Relaxed structures: Y2CdSe4

Hydrostatic pressure was applied to Y2CdSe4. The atoms and the lattice relaxed at each pressure.

Y2CdSe4 (P3m1), relaxed in PBEsol (VASP):
{"group": "P3m1", "cell": {"a": 4.669, "c": 12.126}, "sites": [["Cd", "1b", "1/3", "2/3", 0.7988], ["Se", "1b", "1/3", "2/3", 0.0065], ["Se", "1b", "1/3", "2/3", 0.4747], ["Se", "1c", "2/3", "1/3", 0.2687], ["Se", "1c", "2/3", "1/3", 0.7328], ["Y", "1b", "1/3", "2/3", 0.2115], ["Y", "1c", "2/3", "1/3", 0.5071]]}

Y2CdSe4 (P3m1), relaxed in PBE (GPAW):
{"group": "P3m1", "cell": {"a": 4.729, "c": 12.312}, "sites": [["Cd", "1b", "1/3", "2/3", 0.8006], ["Se", "1b", "1/3", "2/3", 0.0072], ["Se", "1b", "1/3", "2/3", 0.4758], ["Se", "1c", "2/3", "1/3", 0.2684], ["Se", "1c", "2/3", "1/3", 0.731], ["Y", "1b", "1/3", "2/3", 0.2103], ["Y", "1c", "2/3", "1/3", 0.5067]]}

Y2CdSe4 (P3m1), relaxed in revTPSS (VASP):
{"group": "P3m1", "cell": {"a": 4.727, "c": 12.237}, "sites": [["Cd", "1b", "1/3", "2/3", 0.7992], ["Se", "1b", "1/3", "2/3", 0.0066], ["Se", "1b", "1/3", "2/3", 0.4758], ["Se", "1c", "2/3", "1/3", 0.2687], ["Se", "1c", "2/3", "1/3", 0.7319], ["Y", "1b", "1/3", "2/3", 0.2109], ["Y", "1c", "2/3", "1/3", 0.5069]]}

Y2CdSe4 (P3m1), relaxed in LDA (CP2K):
{"group": "P3m1", "cell": {"a": 4.615, "c": 12.008}, "sites": [["Cd", "1b", "1/3", "2/3", 0.7983], ["Se", "1b", "1/3", "2/3", 0.0069], ["Se", "1b", "1/3", "2/3", 0.4746], ["Se", "1c", "2/3", "1/3", 0.2686], ["Se", "1c", "2/3", "1/3", 0.733], ["Y", "1b", "1/3", "2/3", 0.2118], ["Y", "1c", "2/3", "1/3", 0.5069]]}

Y2CdSe4 (P3m1), at 0.5 GPa, relaxed in PBEsol (VASP):
{"group": "P3m1", "cell": {"a": 4.649, "c": 12.094}, "sites": [["Cd", "1b", "1/3", "2/3", 0.7983], ["Se", "1b", "1/3", "2/3", 0.0061], ["Se", "1b", "1/3", "2/3", 0.4745], ["Se", "1c", "2/3", "1/3", 0.2689], ["Se", "1c", "2/3", "1/3", 0.7333], ["Y", "1b", "1/3", "2/3", 0.2113], ["Y", "1c", "2/3", "1/3", 0.5076]]}

Y2CdSe4 (P3m1), at 0.5 GPa, relaxed in PBE (GPAW):
{"group": "P3m1", "cell": {"a": 4.707, "c": 12.279}, "sites": [["Cd", "1b", "1/3", "2/3", 0.8001], ["Se", "1b", "1/3", "2/3", 0.0068], ["Se", "1b", "1/3", "2/3", 0.4756], ["Se", "1c", "2/3", "1/3", 0.2687], ["Se", "1c", "2/3", "1/3", 0.7315], ["Y", "1b", "1/3", "2/3", 0.21], ["Y", "1c", "2/3", "1/3", 0.5071]]}

Y2CdSe4 (P3m1), at 0.5 GPa, relaxed in revTPSS (VASP):
{"group": "P3m1", "cell": {"a": 4.706, "c": 12.201}, "sites": [["Cd", "1b", "1/3", "2/3", 0.7987], ["Se", "1b", "1/3", "2/3", 0.0062], ["Se", "1b", "1/3", "2/3", 0.4757], ["Se", "1c", "2/3", "1/3", 0.2689], ["Se", "1c", "2/3", "1/3", 0.7325], ["Y", "1b", "1/3", "2/3", 0.2107], ["Y", "1c", "2/3", "1/3", 0.5074]]}

Y2CdSe4 (P3m1), at 1 GPa, relaxed in PBEsol (VASP):
{"group": "P3m1", "cell": {"a": 4.629, "c": 12.064}, "sites": [["Cd", "1b", "1/3", "2/3", 0.7978], ["Se", "1b", "1/3", "2/3", 0.0058], ["Se", "1b", "1/3", "2/3", 0.4743], ["Se", "1c", "2/3", "1/3", 0.2692], ["Se", "1c", "2/3", "1/3", 0.7338], ["Y", "1b", "1/3", "2/3", 0.2111], ["Y", "1c", "2/3", "1/3", 0.508]]}

Y2CdSe4 (P3m1), at 1 GPa, relaxed in PBE (GPAW):
{"group": "P3m1", "cell": {"a": 4.686, "c": 12.244}, "sites": [["Cd", "1b", "1/3", "2/3", 0.7997], ["Se", "1b", "1/3", "2/3", 0.0064], ["Se", "1b", "1/3", "2/3", 0.4755], ["Se", "1c", "2/3", "1/3", 0.2689], ["Se", "1c", "2/3", "1/3", 0.7321], ["Y", "1b", "1/3", "2/3", 0.2099], ["Y", "1c", "2/3", "1/3", 0.5076]]}

Y2CdSe4 (P3m1), at 1 GPa, relaxed in revTPSS (VASP):
{"group": "P3m1", "cell": {"a": 4.685, "c": 12.166}, "sites": [["Cd", "1b", "1/3", "2/3", 0.7982], ["Se", "1b", "1/3", "2/3", 0.0058], ["Se", "1b", "1/3", "2/3", 0.4756], ["Se", "1c", "2/3", "1/3", 0.2691], ["Se", "1c", "2/3", "1/3", 0.733], ["Y", "1b", "1/3", "2/3", 0.2105], ["Y", "1c", "2/3", "1/3", 0.5078]]}

Y2CdSe4 (P3m1), at 1.5 GPa, relaxed in PBEsol (VASP):
{"group": "P3m1", "cell": {"a": 4.611, "c": 12.035}, "sites": [["Cd", "1b", "1/3", "2/3", 0.7974], ["Se", "1b", "1/3", "2/3", 0.0054], ["Se", "1b", "1/3", "2/3", 0.4741], ["Se", "1c", "2/3", "1/3", 0.2695], ["Se", "1c", "2/3", "1/3", 0.7343], ["Y", "1b", "1/3", "2/3", 0.2109], ["Y", "1c", "2/3", "1/3", 0.5085]]}

Y2CdSe4 (P3m1), at 1.5 GPa, relaxed in PBE (GPAW):
{"group": "P3m1", "cell": {"a": 4.666, "c": 12.212}, "sites": [["Cd", "1b", "1/3", "2/3", 0.7992], ["Se", "1b", "1/3", "2/3", 0.0061], ["Se", "1b", "1/3", "2/3", 0.4753], ["Se", "1c", "2/3", "1/3", 0.2692], ["Se", "1c", "2/3", "1/3", 0.7326], ["Y", "1b", "1/3", "2/3", 0.2097], ["Y", "1c", "2/3", "1/3", 0.508]]}

Y2CdSe4 (P3m1), at 1.5 GPa, relaxed in revTPSS (VASP):
{"group": "P3m1", "cell": {"a": 4.666, "c": 12.134}, "sites": [["Cd", "1b", "1/3", "2/3", 0.7977], ["Se", "1b", "1/3", "2/3", 0.0054], ["Se", "1b", "1/3", "2/3", 0.4754], ["Se", "1c", "2/3", "1/3", 0.2693], ["Se", "1c", "2/3", "1/3", 0.7336], ["Y", "1b", "1/3", "2/3", 0.2104], ["Y", "1c", "2/3", "1/3", 0.5083]]}

Y2CdSe4 (P3m1), at 1.5 GPa, relaxed in LDA (CP2K):
{"group": "P3m1", "cell": {"a": 4.562, "c": 11.928}, "sites": [["Cd", "1b", "1/3", "2/3", 0.7972], ["Se", "1b", "1/3", "2/3", 0.0058], ["Se", "1b", "1/3", "2/3", 0.4738], ["Se", "1c", "2/3", "1/3", 0.2693], ["Se", "1c", "2/3", "1/3", 0.7343], ["Y", "1b", "1/3", "2/3", 0.2113], ["Y", "1c", "2/3", "1/3", 0.5082]]}
